Relaxed structures: P-3m1 Ta2C(01-11) on I-42d MgGeAs2(100)

4 cells of Ta2C(01-11) on 1 of MgGeAs2(100), with [2-1-10] along [010]; the film is strained by −1.5% and −4.2% in the plane and +1.9% along its normal. The learned potential PET-MAD placed the film on the substrate, for up to three pairs of terminations. DFT then relaxed up to 6 Å on each side of the interface, with the rest of the substrate held and the rest of the film rigid, and the same atoms of each slab alone.

The interface (32 As, 20 C, 16 Ge, 16 Mg and 40 Ta atoms), relaxed in r2SCAN+rVV10:
124
Lattice="5.9442 0 0 0 11.0707 0 0 0 48" pbc="T T F"
Ge 5.195 6.564 6.629
As 1.996 1.575 8.157
As 5.16 4.82 8.229
As 0.971 6.608 8.399
As 4.222 9.341 8.41
Mg 0.305 10.849 8.42
Ge 2.981 0.026 9.739
Mg 0.186 2.727 9.698
Mg 3.047 5.483 9.726
Ge 5.836 8.231 9.921
As 1.452 9.689 11.118
As 4.361 1.4 11.251
As 1.506 4.16 11.429
As 4.523 6.864 11.386
Mg 0 0 12.787
Ge 2.972 2.768 12.787
Ge 0 5.535 12.787
Mg 2.972 8.303 12.787
As 4.458 4.152 14.127
As 1.633 1.384 14.273
As 1.339 6.919 14.273
As 4.458 9.687 14.42
Ge 2.972 0 15.76
Mg 0 2.768 15.76
Mg 2.972 5.535 15.76
Ge 0 8.303 15.76
As 1.486 9.687 17.099
As 4.311 1.384 17.246
As 4.605 6.919 17.246
As 1.486 4.152 17.392
Mg 0 0 18.732
Ge 2.972 2.768 18.732
Ge 0 5.535 18.732
Mg 2.972 8.303 18.732
As 4.458 4.152 20.071
As 1.633 1.384 20.218
As 1.339 6.919 20.218
As 4.458 9.687 20.365
Ge 2.972 0 21.704
Mg 0 2.768 21.704
Mg 2.972 5.535 21.704
Ge 0 8.303 21.704
As 1.486 9.687 23.043
As 4.311 1.384 23.19
As 4.605 6.919 23.19
As 1.486 4.152 23.337
Mg 0 0 24.676
Ge 2.972 2.768 24.676
Ge 0 5.535 24.676
Mg 2.972 8.303 24.676
As 1.652 1.389 26.146
As 4.559 3.993 26.091
As 1.317 6.937 26.182
As 4.513 9.655 26.23
Ge 3.413 0.371 27.51
Mg 2.841 5.3 27.484
Mg 5.678 2.141 27.793
Ge 5.943 8.365 27.757
As 1.858 9.869 28.75
Mg 3.768 8.138 29.528
As 5.689 0.055 29.799
As 4.746 5.593 29.779
As 1.828 5.718 29.842
Ge 1.871 2.06 29.905
Ta 1.832 9.93 31.496
Ta 0.329 4.371 31.621
Ta 3.321 4.357 31.687
C 3.312 8.434 31.782
Ta 4.789 9.936 31.835
C 1.815 2.897 31.881
C 4.798 2.884 31.883
C 0.354 8.443 31.852
Ta 0.318 1.394 32.121
Ta 3.34 1.381 32.095
Ta 1.819 6.972 32.127
Ta 4.815 6.957 32.125
Ta 1.826 3.151 34.071
Ta 4.801 3.156 34.095
Ta 0.356 8.693 34.107
Ta 3.301 8.687 34.079
C 0.341 1.623 34.278
C 3.313 1.624 34.267
C 1.828 7.15 34.281
C 4.8 7.159 34.278
Ta 1.829 0.082 34.457
Ta 4.802 0.101 34.492
Ta 0.344 5.619 34.46
Ta 3.312 5.624 34.463
Ta 0.341 1.873 36.455
Ta 3.313 1.873 36.455
Ta 1.827 7.408 36.455
Ta 4.799 7.408 36.455
C 1.827 0.342 36.669
C 4.799 0.342 36.669
C 0.341 5.878 36.669
C 3.313 5.878 36.669
Ta 1.827 4.348 36.884
Ta 4.799 4.348 36.884
Ta 0.341 9.883 36.884
Ta 3.313 9.883 36.884
Ta 1.825 0.612 38.878
Ta 4.797 0.612 38.878
Ta 0.339 6.148 38.878
Ta 3.311 6.148 38.878
C 1.827 4.617 39.081
C 4.799 4.617 39.081
C 0.341 10.153 39.081
C 3.313 10.153 39.081
Ta 0.341 3.087 39.227
Ta 3.313 3.087 39.227
Ta 1.827 8.623 39.227
Ta 4.799 8.623 39.227
Ta 1.827 4.791 41.218
Ta 4.799 4.791 41.218
Ta 0.341 10.326 41.218
Ta 3.313 10.326 41.218
Ta 1.828 1.836 41.522
Ta 4.8 1.836 41.522
C 0.341 3.302 41.542
C 3.314 3.302 41.542
Ta 0.342 7.371 41.522
Ta 3.314 7.371 41.522
C 1.827 8.837 41.542
C 4.8 8.837 41.542

The strained slab of P-3m1 Ta2C(01-11) alone (20 C and 40 Ta atoms), relaxed in r2SCAN+rVV10:
60
Lattice="5.9442 0 0 0 11.0707 0 0 0 23.04" pbc="T T F"
C 1.795 3.001 6.598
C 4.767 3.001 6.598
Ta 0.309 4.503 6.645
Ta 3.281 4.503 6.645
C 0.309 8.536 6.598
C 3.281 8.536 6.598
Ta 1.795 10.038 6.645
Ta 4.767 10.038 6.645
Ta 0.309 1.522 6.964
Ta 3.281 1.522 6.964
Ta 1.795 7.058 6.964
Ta 4.767 7.058 6.964
Ta 1.795 3.25 8.939
Ta 4.767 3.25 8.939
Ta 0.309 8.786 8.939
Ta 3.281 8.786 8.939
C 0.309 1.723 9.125
C 3.281 1.723 9.125
C 1.795 7.259 9.125
C 4.767 7.259 9.125
Ta 1.795 0.197 9.329
Ta 4.767 0.197 9.329
Ta 0.309 5.732 9.329
Ta 3.281 5.732 9.329
Ta 0.309 1.984 11.306
Ta 3.281 1.984 11.306
Ta 1.795 7.519 11.306
Ta 4.767 7.519 11.306
C 1.795 0.454 11.52
C 4.767 0.454 11.52
C 0.309 5.989 11.52
C 3.281 5.989 11.52
Ta 1.795 4.459 11.735
Ta 4.767 4.459 11.735
Ta 0.309 9.994 11.735
Ta 3.281 9.994 11.735
Ta 1.793 0.724 13.729
Ta 4.765 0.724 13.729
Ta 0.307 6.259 13.729
Ta 3.279 6.259 13.729
C 1.795 4.728 13.932
C 4.767 4.728 13.932
C 0.308 10.264 13.932
C 3.281 10.264 13.932
Ta 0.309 3.198 14.079
Ta 3.281 3.198 14.079
Ta 1.795 8.734 14.079
Ta 4.767 8.734 14.079
Ta 1.795 4.902 16.069
Ta 4.767 4.902 16.069
Ta 0.309 10.437 16.069
Ta 3.281 10.437 16.069
Ta 1.796 1.947 16.373
Ta 4.768 1.947 16.373
C 0.309 3.413 16.393
C 3.281 3.413 16.393
Ta 0.31 7.482 16.373
Ta 3.282 7.482 16.373
C 1.795 8.948 16.393
C 4.768 8.948 16.393

The interface (32 As, 20 C, 16 Ge, 16 Mg and 40 Ta atoms), relaxed in r2SCAN+rVV10:
124
Lattice="5.9442 0 0 0 11.0707 0 0 0 48" pbc="T T F"
As 1.132 0.445 6.623
As 5.215 9.897 6.835
Ge 0.494 8.209 8.211
Ge 3.019 10.814 8.206
Mg 0.389 2.212 8.385
Mg 2.403 6.348 8.597
As 4.199 1.449 9.543
As 4.728 6.975 9.537
As 1.48 4.18 9.748
As 1.678 9.609 9.828
Mg 5.89 0.035 11.118
Ge 2.978 2.789 11.142
Ge 5.895 5.535 11.122
Mg 3.146 8.166 11.269
As 4.458 4.152 12.493
As 1.633 1.384 12.64
As 1.339 6.919 12.64
As 4.458 9.687 12.787
Ge 2.972 0 14.126
Mg 0 2.768 14.126
Mg 2.972 5.535 14.126
Ge 0 8.303 14.126
As 1.486 9.687 15.465
As 4.311 1.384 15.612
As 4.605 6.919 15.612
As 1.486 4.152 15.759
Mg 0 0 17.098
Ge 2.972 2.768 17.098
Ge 0 5.535 17.098
Mg 2.972 8.303 17.098
As 4.458 4.152 18.437
As 1.633 1.384 18.584
As 1.339 6.919 18.584
As 4.458 9.687 18.731
Ge 2.972 0 20.07
Mg 0 2.768 20.07
Mg 2.972 5.535 20.07
Ge 0 8.303 20.07
As 1.486 9.687 21.409
As 4.311 1.384 21.556
As 4.605 6.919 21.556
As 1.486 4.152 21.703
Mg 0 0 23.042
Ge 2.972 2.768 23.042
Ge 0 5.535 23.042
Mg 2.972 8.303 23.042
As 4.458 4.152 24.381
As 1.633 1.384 24.528
As 1.339 6.919 24.528
As 4.458 9.687 24.675
Ge 3.006 0.027 25.952
Mg 3.036 5.588 25.976
Mg 5.795 2.634 26.062
Ge 5.932 8.311 26.064
As 1.464 9.87 27.342
As 1.491 4.15 27.445
As 4.518 6.972 27.603
As 4.067 1.345 27.699
Ge 0.134 5.522 28.886
Mg 3.363 8.965 28.996
Mg 0.223 0.619 29.132
Ge 2.284 2.734 29.256
As 4.734 3.447 29.684
As 0.218 8.972 29.793
Ta 0.295 4.716 31.513
Ta 3.24 4.655 31.542
C 3.268 0.606 31.65
Ta 1.799 10.182 31.568
Ta 4.721 10.181 31.587
C 0.286 0.605 31.668
C 1.804 6.163 31.689
C 4.724 6.158 31.722
Ta 1.778 2.089 31.876
Ta 4.763 2.084 31.943
Ta 0.299 7.608 31.971
Ta 3.262 7.625 32.012
Ta 0.295 0.359 33.931
Ta 3.257 0.366 33.922
Ta 1.777 5.879 33.949
Ta 4.753 5.881 33.952
C 1.776 1.887 34.102
C 4.747 1.884 34.109
C 0.29 7.418 34.127
C 3.264 7.413 34.134
Ta 0.293 3.408 34.299
Ta 3.26 3.408 34.298
Ta 1.776 8.952 34.327
Ta 4.753 8.953 34.325
Ta 1.777 1.629 36.299
Ta 4.749 1.629 36.299
Ta 0.291 7.165 36.299
Ta 3.263 7.165 36.299
C 0.291 3.159 36.513
C 3.263 3.159 36.513
C 1.777 8.695 36.513
C 4.749 8.695 36.513
Ta 1.778 4.69 36.728
Ta 4.75 4.69 36.728
Ta 0.291 10.225 36.728
Ta 3.264 10.225 36.728
Ta 0.29 2.89 38.722
Ta 3.262 2.89 38.722
Ta 1.776 8.425 38.722
Ta 4.748 8.425 38.722
C 1.777 4.42 38.925
C 4.749 4.42 38.925
C 0.291 9.955 38.925
C 3.263 9.955 38.925
Ta 1.777 0.415 39.072
Ta 4.749 0.415 39.072
Ta 0.291 5.95 39.072
Ta 3.263 5.95 39.072
Ta 1.777 4.246 41.062
Ta 4.749 4.246 41.062
Ta 0.291 9.782 41.062
Ta 3.263 9.782 41.062
C 1.778 0.2 41.386
C 4.75 0.2 41.386
Ta 0.292 1.666 41.366
Ta 3.264 1.666 41.366
C 0.292 5.735 41.386
C 3.264 5.735 41.386
Ta 1.778 7.201 41.366
Ta 4.75 7.201 41.366
